Relaxed structures: Pnma LaScO3(100) on Fd-3m Si(100)

2 cells of LaScO3(100) on 6 of Si(100), with [001] along [001]; the film is strained by +0.8% and −4.3% in the plane and +1.7% along its normal. The learned potential PET-MAD placed the film on the substrate, for up to three pairs of terminations. DFT then relaxed up to 6 Å on each side of the interface, with the rest of the substrate held and the rest of the film rigid, and the same atoms of each slab alone.

The interface (12 H, 28 La, 84 O, 28 Sc and 102 Si atoms), relaxed in r2SCAN+rVV10:
254
Lattice="3.8403 3.8403 0 -11.5209 11.5209 0 0 0 57.6" pbc="T T F"
H -1.918 5.5 6.742
H 1.923 5.5 6.742
H -5.758 9.34 6.742
H -1.918 9.34 6.742
H -9.598 13.18 6.742
H -5.758 13.18 6.742
H -1.926 3.691 7.891
H 1.915 3.691 7.891
H -5.766 7.531 7.891
H -1.926 7.531 7.891
H -9.606 11.371 7.891
H -5.766 11.371 7.891
Si -1.921 2.223 8.115
Si 1.92 2.223 8.115
Si -5.761 6.063 8.115
Si -1.921 6.063 8.115
Si -9.601 9.904 8.115
Si -5.761 9.904 8.115
Si -0.001 1.895 9.406
Si -3.842 5.736 9.406
Si -0.001 5.736 9.406
Si -7.682 9.576 9.406
Si -3.842 9.576 9.406
Si -7.682 13.416 9.406
Si 0 3.818 10.763
Si -3.84 7.658 10.763
Si 0 7.658 10.763
Si -7.68 11.498 10.763
Si -3.84 11.498 10.763
Si -7.68 15.339 10.763
Si -1.92 3.842 12.119
Si 1.92 3.842 12.119
Si -5.761 7.683 12.119
Si -1.92 7.683 12.119
Si -9.601 11.523 12.119
Si -5.761 11.523 12.119
Si -1.92 1.92 13.474
Si 1.92 1.92 13.474
Si -5.76 5.76 13.474
Si -1.92 5.76 13.474
Si -9.601 9.601 13.474
Si -5.76 9.601 13.474
Si 0 1.92 14.831
Si -3.84 5.76 14.831
Si 0 5.76 14.831
Si -7.681 9.601 14.831
Si -3.84 9.601 14.831
Si -7.681 13.441 14.831
Si 0 0 16.189
Si -3.84 3.84 16.189
Si 0 3.84 16.189
Si -7.681 7.681 16.189
Si -3.84 7.681 16.189
Si -7.681 11.521 16.189
Si -1.92 3.84 17.547
Si 1.92 3.84 17.547
Si -5.76 7.681 17.547
Si -1.92 7.681 17.547
Si -9.601 11.521 17.547
Si -5.76 11.521 17.547
Si -1.92 1.92 18.905
Si 1.92 1.92 18.905
Si -5.76 5.76 18.905
Si -1.92 5.76 18.905
Si -9.601 9.601 18.905
Si -5.76 9.601 18.905
Si 0 1.92 20.262
Si -3.84 5.76 20.262
Si 0 5.76 20.262
Si -7.681 9.601 20.262
Si -3.84 9.601 20.262
Si -7.681 13.441 20.262
Si 0 0 21.62
Si -3.84 3.84 21.62
Si 0 3.84 21.62
Si -7.681 7.681 21.62
Si -3.84 7.681 21.62
Si -7.681 11.521 21.62
Si -1.92 3.84 22.978
Si 1.92 3.84 22.978
Si -5.76 7.681 22.978
Si -1.92 7.681 22.978
Si -9.601 11.521 22.978
Si -5.76 11.521 22.978
Si -1.92 1.92 24.336
Si 1.92 1.92 24.336
Si -5.76 5.76 24.336
Si -1.92 5.76 24.336
Si -9.601 9.601 24.336
Si -5.76 9.601 24.336
Si 0.003 1.908 25.606
Si -3.83 5.743 25.645
Si -0.008 5.784 25.72
Si -7.7 9.625 25.69
Si -3.832 9.617 25.753
Si -7.673 13.4 25.76
Si 0.042 0.062 26.992
Si -0.019 3.777 26.958
Si -3.75 7.599 27.027
Si -3.802 3.906 27.084
Si -7.748 7.768 27.103
Si -7.679 11.446 27.184
Si 1.912 3.945 28.228
Si -5.711 7.7 28.281
Si -1.859 3.799 28.412
Si -1.857 7.7 28.5
Si -9.677 11.524 28.499
Si -5.778 11.543 28.656
Si -1.035 5.684 29.619
Si -4.824 9.443 29.606
Si -2.437 9.731 29.648
Si -9.279 13.619 29.578
Si 1.449 5.714 29.705
Si -6.512 13.523 29.854
O 1.383 2.433 31.02
O -4.909 8.814 31.194
O -1.504 5.521 31.25
O -7.34 11.293 31.552
La -2.478 7.782 32.031
Sc -8.684 10.089 32.249
Sc -0.002 1.551 32.345
Sc -5.884 7.32 32.3
O -7.596 8.348 32.32
La -8.15 13.325 32.448
Sc -2.798 4.41 32.465
O -4.053 6.132 32.469
La 0.555 4.879 32.633
O -1.655 2.776 32.682
La -5.481 10.658 32.678
O -9.962 11.737 32.658
O 2.782 4.006 33.418
O -0.519 7.282 33.374
O -2.812 9.624 33.476
O -6.154 13.037 33.649
O 0.575 2.495 34.049
O -5.296 8.247 34.074
O -2.016 4.963 34.18
O -7.709 10.658 34.187
La -4.431 5.822 34.932
La -10.098 11.496 35.004
O 0.761 5.213 35.062
O -4.961 10.937 35.137
Sc 1.908 3.459 35.28
Sc -0.99 6.346 35.28
Sc -3.871 9.194 35.259
Sc -6.712 12.043 35.333
O -2.768 7.422 35.446
O -8.481 13.223 35.37
La -1.386 3.013 35.491
La -7.181 8.767 35.535
O -0.484 0.49 36.438
O -0.112 7.79 36.432
O -2.408 10.065 36.448
O -5.897 13.523 36.52
O 0.839 2.979 37.014
O -1.437 5.252 37.012
O -4.921 8.74 37.014
O -7.197 11.012 37.012
La -2.358 7.819 37.892
La -8.119 13.579 37.892
O -1.828 2.59 38.011
O -7.588 8.351 38.011
Sc -0.02 1.514 38.203
Sc -2.902 4.395 38.204
Sc -5.78 7.275 38.203
Sc -8.662 10.156 38.204
O -3.977 6.198 38.394
O -9.737 11.958 38.394
La 0.396 4.812 38.512
La -5.365 10.572 38.512
O 2.965 3.889 39.391
O -0.523 7.375 39.39
O -2.795 9.649 39.391
O -6.284 13.135 39.39
O 0.434 2.578 39.956
O -1.839 4.851 39.957
O -5.327 8.338 39.956
O -7.6 10.611 39.957
La -4.405 5.769 40.839
La -10.165 11.529 40.839
O 0.823 5.237 40.954
O -4.938 10.998 40.954
Sc 1.899 3.434 41.144
Sc -0.98 6.314 41.145
Sc -3.861 9.194 41.144
Sc -6.74 12.075 41.145
O -2.787 7.391 41.335
O -8.548 13.152 41.335
La -1.397 3.02 41.456
La -7.158 8.78 41.456
O 3.364 4.291 42.336
O -0.124 7.781 42.336
O -2.397 10.052 42.336
O -5.884 13.542 42.336
O 0.839 2.979 42.9
O -1.437 5.252 42.898
O -4.921 8.74 42.9
O -7.197 11.012 42.898
La -2.358 7.819 43.778
La -8.119 13.579 43.778
O -1.828 2.59 43.897
O -7.588 8.351 43.897
Sc -0.02 1.514 44.088
Sc -2.902 4.395 44.09
Sc -5.78 7.275 44.088
Sc -8.662 10.156 44.09
O -3.977 6.198 44.279
O -9.737 11.958 44.279
La 0.396 4.812 44.398
La -5.365 10.572 44.398
O 2.965 3.889 45.277
O -0.523 7.375 45.276
O -2.795 9.649 45.277
O -6.284 13.135 45.276
O 0.434 2.578 45.842
O -1.839 4.851 45.843
O -5.327 8.338 45.842
O -7.6 10.611 45.843
La -4.399 5.777 46.692
La -10.159 11.537 46.692
O 0.817 5.234 46.876
O -4.943 10.995 46.876
Sc 1.888 3.415 47.041
Sc -1 6.305 47.041
Sc -3.873 9.176 47.041
Sc -6.76 12.065 47.041
O -2.781 7.396 47.251
O -8.542 13.156 47.251
La -1.374 3.043 47.36
La -7.134 8.803 47.36
O -0.475 0.497 48.163
O -3.917 3.94 48.164
O -6.235 6.258 48.163
O -9.677 9.701 48.164
O 0.811 2.948 48.765
O -1.466 5.224 48.766
O -4.95 8.708 48.765
O -7.227 10.985 48.766
La -2.406 7.771 49.761
La -8.166 13.531 49.761
Sc -0.052 1.363 49.89
O -1.694 2.723 49.894
Sc -3.054 4.363 49.892
Sc -5.813 7.123 49.89
O -7.455 8.483 49.894
Sc -8.814 10.124 49.892
La 0.505 4.922 50.214
O -4.019 6.157 50.185
La -5.256 10.682 50.214
O -9.779 11.918 50.185
O 2.553 3.934 50.851
O -0.481 6.969 50.853
O -3.207 9.694 50.851
O -6.241 12.729 50.853

The strained slab of Pnma LaScO3(100) alone (28 La, 84 O and 28 Sc atoms), relaxed in r2SCAN+rVV10:
140
Lattice="3.8403 3.8403 0 -11.5209 11.5209 0 0 0 33.6" pbc="T T F"
O 1.248 2.952 7.093
O -1.473 5.673 7.093
O -4.512 8.713 7.094
O -7.233 11.433 7.093
La -2.45 7.735 7.725
La -8.211 13.496 7.725
O -1.768 2.656 7.758
O -7.529 8.417 7.758
Sc 0.018 1.682 8.041
Sc -2.743 4.443 8.041
O -4.12 6.066 8.016
Sc -5.742 7.442 8.041
Sc -8.503 10.203 8.041
O -9.88 11.826 8.017
La 0.452 4.877 8.189
La -5.309 10.637 8.189
O 2.991 3.951 9.17
O -0.474 7.415 9.169
O -2.769 9.711 9.17
O -6.234 13.175 9.169
O 0.456 2.534 9.779
O -1.891 4.881 9.778
O -5.304 8.294 9.779
O -7.651 10.642 9.779
La -4.417 5.768 10.578
La -10.177 11.529 10.578
O 0.822 5.246 10.701
O -4.939 11.007 10.701
Sc 1.918 3.472 10.897
Sc -0.953 6.343 10.898
Sc -3.842 9.233 10.897
Sc -6.713 12.103 10.898
O -2.762 7.423 11.042
O -8.522 13.184 11.041
La -1.392 3.034 11.251
La -7.152 8.794 11.251
O -0.475 0.474 12.11
O -6.235 6.235 12.11
O -0.111 7.79 12.11
O -5.871 13.55 12.11
O 0.851 2.999 12.662
O -1.426 5.272 12.66
O -4.91 8.76 12.662
O -7.186 11.032 12.66
La -2.347 7.839 13.539
La -8.107 13.599 13.539
O -1.816 2.61 13.659
O -7.577 8.37 13.659
Sc -0.008 1.534 13.851
Sc -2.891 4.415 13.852
Sc -5.769 7.295 13.851
Sc -8.651 10.176 13.852
O -3.966 6.218 14.041
O -9.726 11.978 14.041
La 0.407 4.831 14.16
La -5.353 10.592 14.16
O 2.977 3.908 15.039
O -0.512 7.394 15.038
O -2.784 9.669 15.039
O -6.273 13.155 15.038
O 0.445 2.598 15.604
O -1.828 4.87 15.605
O -5.315 8.358 15.604
O -7.588 10.631 15.605
La -4.393 5.789 16.487
La -10.153 11.549 16.487
O 0.834 5.257 16.602
O -4.926 11.017 16.602
Sc 1.911 3.453 16.792
Sc -0.968 6.334 16.793
Sc -3.85 9.214 16.792
Sc -6.729 12.095 16.793
O -2.776 7.411 16.983
O -8.536 13.171 16.983
La -1.386 3.04 17.104
La -7.146 8.8 17.104
O -0.465 0.471 17.984
O -3.953 3.961 17.984
O -6.226 6.231 17.984
O -9.713 9.721 17.984
O 0.851 2.999 18.547
O -1.426 5.272 18.546
O -4.91 8.76 18.547
O -7.186 11.032 18.546
La -2.347 7.839 19.425
La -8.107 13.599 19.425
O -1.816 2.61 19.544
O -7.577 8.37 19.544
Sc -0.008 1.534 19.736
Sc -2.891 4.415 19.738
Sc -5.769 7.295 19.736
Sc -8.651 10.176 19.738
O -3.966 6.218 19.927
O -9.726 11.978 19.927
La 0.407 4.831 20.046
La -5.353 10.592 20.046
O 2.977 3.908 20.925
O -0.512 7.394 20.924
O -2.784 9.669 20.925
O -6.273 13.155 20.924
O 0.445 2.598 21.49
O -1.828 4.87 21.491
O -5.315 8.358 21.49
O -7.588 10.631 21.491
La -4.388 5.796 22.34
La -10.148 11.557 22.34
O 0.829 5.254 22.524
O -4.932 11.014 22.524
Sc 1.899 3.435 22.689
Sc -0.989 6.325 22.689
Sc -3.861 9.195 22.689
Sc -6.749 12.085 22.689
O -2.77 7.416 22.899
O -8.53 13.176 22.899
La -1.362 3.063 23.008
La -7.123 8.823 23.008
O -0.463 0.517 23.811
O -3.905 3.96 23.812
O -6.224 6.277 23.811
O -9.666 9.721 23.812
O 0.822 2.967 24.413
O -1.455 5.244 24.414
O -4.938 8.728 24.413
O -7.215 11.004 24.414
La -2.395 7.791 25.409
La -8.155 13.551 25.409
Sc -0.041 1.383 25.538
O -1.683 2.742 25.542
Sc -3.042 4.383 25.54
Sc -5.801 7.143 25.538
O -7.443 8.503 25.542
Sc -8.803 10.144 25.54
O -4.007 6.177 25.833
O -9.768 11.938 25.833
La 0.516 4.941 25.862
La -5.244 10.702 25.862
O 2.564 3.954 26.499
O -0.469 6.989 26.501
O -3.196 9.714 26.499
O -6.23 12.749 26.501
